Relaxed structures: F-43m ZnS(111)A on P-3m1 SnSe2(0001)

4 cells of ZnS(111)A on 4 of SnSe2(0001), with [1-10] along [11-20]; the film is strained by +1.0% and +1.0% in the plane and −0.6% along its normal. The learned potential PET-MAD placed the film on the substrate, for up to three pairs of terminations. DFT then relaxed up to 6 Å on each side of the interface, with the rest of the substrate held and the rest of the film rigid, and the same atoms of each slab alone.

The interface (32 S, 32 Se, 16 Sn and 32 Zn atoms), relaxed in r2SCAN+rVV10:
112
Lattice="7.669 0 0 -3.8345 6.6416 0 0 0 60.48" pbc="T T F"
Se 1.925 1.112 6.642
Se 5.759 1.112 6.642
Se 0.008 4.433 6.642
Se 3.842 4.433 6.642
Sn 0.008 0.003 8.21
Sn 3.842 0.003 8.21
Sn -1.909 3.324 8.21
Sn 1.925 3.324 8.21
Se 0.005 2.217 9.784
Se 3.839 2.217 9.784
Se -1.912 5.537 9.784
Se 1.922 5.537 9.784
Se 1.917 1.107 12.817
Se 5.752 1.107 12.817
Se 0 4.428 12.817
Se 3.835 4.428 12.817
Sn 0 0 14.392
Sn 3.834 0 14.392
Sn -1.917 3.321 14.392
Sn 1.917 3.321 14.392
Se 0 2.214 15.968
Se 3.835 2.214 15.968
Se -1.917 5.535 15.968
Se 1.917 5.535 15.968
Se 1.917 1.107 19.037
Se 5.752 1.107 19.037
Se 0 4.428 19.037
Se 3.835 4.428 19.037
Sn 0 0 20.612
Sn 3.834 0 20.612
Sn -1.917 3.321 20.612
Sn 1.917 3.321 20.612
Se 0 2.214 22.188
Se 3.835 2.214 22.188
Se -1.917 5.535 22.188
Se 1.917 5.535 22.188
Se 1.92 1.098 25.204
Se 5.747 1.098 25.204
Se -0.001 4.425 25.204
Se 3.833 4.422 25.252
Sn 0.002 0.021 26.791
Sn -1.89 3.297 26.791
Sn 1.893 3.297 26.791
Sn 0.001 6.633 26.763
Se 0.003 2.204 28.395
Se 3.838 2.197 28.352
Se -1.909 5.528 28.352
Se 1.915 5.528 28.352
Zn 3.841 2.079 31.13
Zn -1.807 5.582 31.13
Zn 1.825 5.578 31.127
S 1.806 1.161 31.41
S 5.873 1.159 31.411
S 0.007 4.282 31.411
S 3.842 4.413 31.45
Zn 1.918 1.095 33.726
Zn 5.77 1.095 33.727
Zn 0.01 4.401 33.727
Zn 3.844 4.411 33.813
S -1.905 3.302 34.526
S 1.923 3.302 34.526
S -3.826 6.629 34.526
S 0.009 6.625 34.513
Zn -1.908 3.304 36.847
Zn 1.927 3.304 36.847
Zn -3.825 6.625 36.847
Zn 0.01 6.625 36.847
S 0.01 2.197 37.602
S 3.844 2.197 37.602
S -1.907 5.518 37.602
S 1.927 5.518 37.602
Zn 0.01 2.197 39.93
Zn 3.844 2.197 39.93
Zn -1.908 5.518 39.93
Zn 1.927 5.518 39.93
S 1.927 1.09 40.684
S 5.761 1.09 40.684
S 0.01 4.411 40.684
S 3.844 4.411 40.684
Zn 1.927 1.09 43.012
Zn 5.761 1.09 43.012
Zn 0.01 4.411 43.012
Zn 3.844 4.411 43.012
S -1.907 3.304 43.767
S 1.927 3.304 43.767
S -3.825 6.625 43.767
S 0.01 6.625 43.767
Zn -1.908 3.304 46.095
Zn 1.927 3.304 46.095
Zn -3.825 6.625 46.095
Zn 0.01 6.625 46.095
S 0.01 2.197 46.849
S 3.844 2.197 46.849
S -1.907 5.518 46.849
S 1.927 5.518 46.849
Zn 0.011 2.232 49.178
Zn 3.843 2.199 49.17
Zn -1.883 5.506 49.179
Zn 1.901 5.507 49.179
S 1.922 1.09 49.87
S 5.768 1.092 49.865
S 3.843 4.418 49.87
S 0.009 4.415 50.079
Zn 1.789 1.012 52.172
Zn 5.91 1.013 52.164
Zn 3.84 4.576 52.174
Zn 0.02 4.415 52.485
S 3.849 0.075 53.039
S 5.689 3.265 53.047
S 2.007 3.262 53.053
S -3.823 6.627 53.134
Zn 3.853 2.201 53.846

The strained slab of F-43m ZnS(111)A alone (32 S and 32 Zn atoms), relaxed in r2SCAN+rVV10:
64
Lattice="7.669 0 0 -3.8345 6.6416 0 0 0 35.84" pbc="T T F"
Zn 3.844 2.067 6.65
Zn 1.812 5.587 6.648
S 1.806 1.163 6.744
S 5.883 1.162 6.745
S 0.01 4.274 6.74
Zn -1.794 5.587 6.65
S 3.844 4.413 6.783
Zn 1.92 1.097 9.067
Zn 5.778 1.097 9.069
Zn 0.014 4.396 9.064
Zn 3.849 4.413 9.164
S -1.899 3.302 9.873
S 1.927 3.303 9.872
S -3.821 6.631 9.872
S 0.014 6.623 9.859
Zn -1.901 3.302 12.193
Zn 1.933 3.302 12.193
Zn -3.819 6.623 12.193
Zn 0.016 6.623 12.193
S 0.016 2.195 12.947
S 3.85 2.195 12.947
S -1.901 5.516 12.947
S 1.933 5.516 12.947
Zn 0.016 2.195 15.276
Zn 3.85 2.195 15.276
Zn -1.901 5.516 15.276
Zn 1.933 5.516 15.276
S 1.933 1.088 16.03
S 5.768 1.088 16.03
S 0.016 4.409 16.03
S 3.85 4.409 16.03
Zn 1.933 1.088 18.358
Zn 5.768 1.088 18.358
Zn 0.016 4.409 18.358
Zn 3.85 4.409 18.358
S -1.901 3.302 19.113
S 1.933 3.302 19.113
S -3.819 6.623 19.113
S 0.016 6.623 19.113
Zn -1.901 3.302 21.441
Zn 1.933 3.302 21.441
Zn -3.819 6.623 21.441
Zn 0.016 6.623 21.441
S 0.016 2.195 22.195
S 3.85 2.195 22.195
S -1.901 5.516 22.195
S 1.933 5.516 22.195
Zn 0.017 2.23 24.523
Zn 3.849 2.196 24.516
Zn -1.877 5.504 24.525
Zn 1.907 5.505 24.524
S 1.928 1.088 25.216
S 5.774 1.09 25.211
S 3.85 4.416 25.216
S 0.015 4.413 25.425
Zn 1.795 1.01 27.518
Zn 5.916 1.011 27.51
Zn 3.847 4.574 27.52
Zn 0.026 4.413 27.831
S 3.856 0.073 28.385
S 2.013 3.26 28.398
S 5.695 3.262 28.393
S -3.817 6.625 28.48
Zn 3.859 2.199 29.192

The interface (32 S, 32 Se, 16 Sn and 32 Zn atoms), relaxed in r2SCAN+rVV10:
112
Lattice="7.669 0 0 -3.8345 6.6416 0 0 0 60.48" pbc="T T F"
Se 1.925 1.112 6.916
Se 5.759 1.112 6.916
Se 0.008 4.433 6.916
Se 3.842 4.433 6.916
Sn 0.008 0.003 8.484
Sn 3.842 0.003 8.484
Sn -1.909 3.324 8.484
Sn 1.925 3.324 8.484
Se 0.005 2.217 10.058
Se 3.839 2.217 10.058
Se -1.912 5.537 10.058
Se 1.922 5.537 10.058
Se 1.917 1.107 13.091
Se 5.752 1.107 13.091
Se 0 4.428 13.091
Se 3.835 4.428 13.091
Sn 0 0 14.666
Sn 3.834 0 14.666
Sn -1.917 3.321 14.666
Sn 1.917 3.321 14.666
Se 0 2.214 16.242
Se 3.835 2.214 16.242
Se -1.917 5.535 16.242
Se 1.917 5.535 16.242
Se 1.917 1.107 19.311
Se 5.752 1.107 19.311
Se 0 4.428 19.311
Se 3.835 4.428 19.311
Sn 0 0 20.887
Sn 3.834 0 20.887
Sn -1.917 3.321 20.887
Sn 1.917 3.321 20.887
Se 0 2.214 22.462
Se 3.835 2.214 22.462
Se -1.917 5.535 22.462
Se 1.917 5.535 22.462
Se 5.664 1.101 25.357
Se 1.776 1.154 25.447
Se 0.074 4.39 25.359
Se 3.842 4.447 25.503
Sn 3.714 0.01 26.793
Sn -1.832 3.278 26.944
Sn 7.52 0.017 26.989
Sn 1.917 3.341 27.093
Se 3.82 2.115 28.641
Se 0.031 2.076 28.72
Se 1.651 5.633 28.653
Se -1.155 5.187 28.83
S 4.338 5.296 29.177
Zn -0.59 2.43 31.114
Zn 3.269 2.38 31.061
Zn 1.266 5.74 31.147
Zn -2.703 5.762 31.375
S 1.355 3.514 31.846
S 3.154 0.181 31.893
S 5.155 3.484 31.941
S 6.923 0.274 32.025
Zn 3.191 0.188 34.229
Zn 1.311 3.516 34.199
Zn 7.008 0.213 34.329
Zn 5.142 3.496 34.26
S 1.286 1.311 34.999
S 5.083 1.3 35.032
S -0.608 4.615 34.99
S 3.217 4.618 35.001
Zn 1.286 1.301 37.334
Zn 5.12 1.301 37.334
Zn -0.632 4.622 37.334
Zn 3.203 4.622 37.334
S -0.631 2.408 38.088
S 3.203 2.408 38.088
S -2.549 5.729 38.088
S 1.286 5.729 38.088
Zn -0.632 2.408 40.416
Zn 3.203 2.408 40.416
Zn -2.549 5.729 40.416
Zn 1.286 5.729 40.416
S 3.203 0.194 41.171
S 7.037 0.194 41.171
S 1.286 3.515 41.171
S 5.12 3.515 41.171
Zn 3.203 0.194 43.499
Zn 7.037 0.194 43.499
Zn 1.286 3.515 43.499
Zn 5.12 3.515 43.499
S 1.286 1.301 44.253
S 5.12 1.301 44.253
S -0.631 4.622 44.253
S 3.203 4.622 44.253
Zn 1.286 1.301 46.581
Zn 5.12 1.301 46.581
Zn -0.632 4.622 46.581
Zn 3.203 4.622 46.581
S -0.631 2.408 47.336
S 3.203 2.408 47.336
S -2.549 5.729 47.336
S 1.286 5.729 47.336
Zn -0.617 2.419 49.669
Zn 3.185 2.418 49.669
Zn -2.552 5.728 49.653
Zn 1.283 5.712 49.669
S 3.212 0.202 50.424
S 7.023 0.203 50.426
S 1.284 3.516 50.401
S 5.12 3.501 50.427
Zn 5.115 3.973 52.691
Zn -1.034 6.61 52.69
Zn 3.592 6.611 52.692
Zn 1.28 3.52 52.753
S 1.28 1.343 53.6
S -0.606 4.606 53.605
S 3.167 4.607 53.606

The strained slab of F-43m ZnS(111)A alone (32 S and 32 Zn atoms), relaxed in r2SCAN+rVV10:
64
Lattice="7.669 0 0 -3.8345 6.6416 0 0 0 38.4" pbc="T T F"
S 3.205 4.625 7.159
Zn 3.205 2.691 8.59
Zn -2.789 5.591 8.592
Zn 1.529 5.592 8.592
S 3.204 0.196 9.057
Zn -0.63 2.41 9.466
S 7.039 0.211 9.675
S 1.275 3.51 9.674
S 5.134 3.509 9.675
Zn 3.204 0.195 11.507
Zn 7.039 0.208 11.986
Zn 1.276 3.509 11.986
Zn 5.133 3.509 11.986
S 1.348 1.267 12.608
S 5.061 1.266 12.608
S -0.63 4.692 12.608
S 3.205 4.622 12.66
Zn 1.287 1.3 14.949
Zn 5.122 1.3 14.949
Zn -0.63 4.621 14.949
Zn 3.204 4.621 14.949
S -0.63 2.407 15.703
S 3.205 2.407 15.703
S -2.547 5.728 15.703
S 1.287 5.728 15.703
Zn -0.63 2.407 18.032
Zn 3.204 2.407 18.032
Zn -2.547 5.728 18.032
Zn 1.287 5.728 18.032
S 3.205 0.193 18.786
S 7.039 0.193 18.786
S 1.287 3.514 18.786
S 5.122 3.514 18.786
Zn 3.204 0.193 21.114
Zn 7.039 0.193 21.114
Zn 1.287 3.514 21.114
Zn 5.122 3.514 21.114
S 1.287 1.3 21.868
S 5.122 1.3 21.868
S -0.63 4.621 21.868
S 3.205 4.621 21.868
Zn 1.287 1.3 24.197
Zn 5.122 1.3 24.197
Zn -0.63 4.621 24.197
Zn 3.204 4.621 24.197
S -0.63 2.407 24.951
S 3.205 2.407 24.951
S -2.547 5.728 24.951
S 1.287 5.728 24.951
Zn -0.615 2.418 27.284
Zn 3.187 2.417 27.285
Zn -2.551 5.727 27.268
Zn 1.284 5.711 27.285
S 3.213 0.201 28.039
S 7.024 0.202 28.041
S 1.285 3.515 28.016
S 5.122 3.5 28.042
Zn 5.117 3.972 30.307
Zn -1.032 6.609 30.305
Zn 3.594 6.61 30.307
Zn 1.282 3.519 30.368
S 1.282 1.341 31.215
S -0.604 4.605 31.22
S 3.169 4.606 31.221
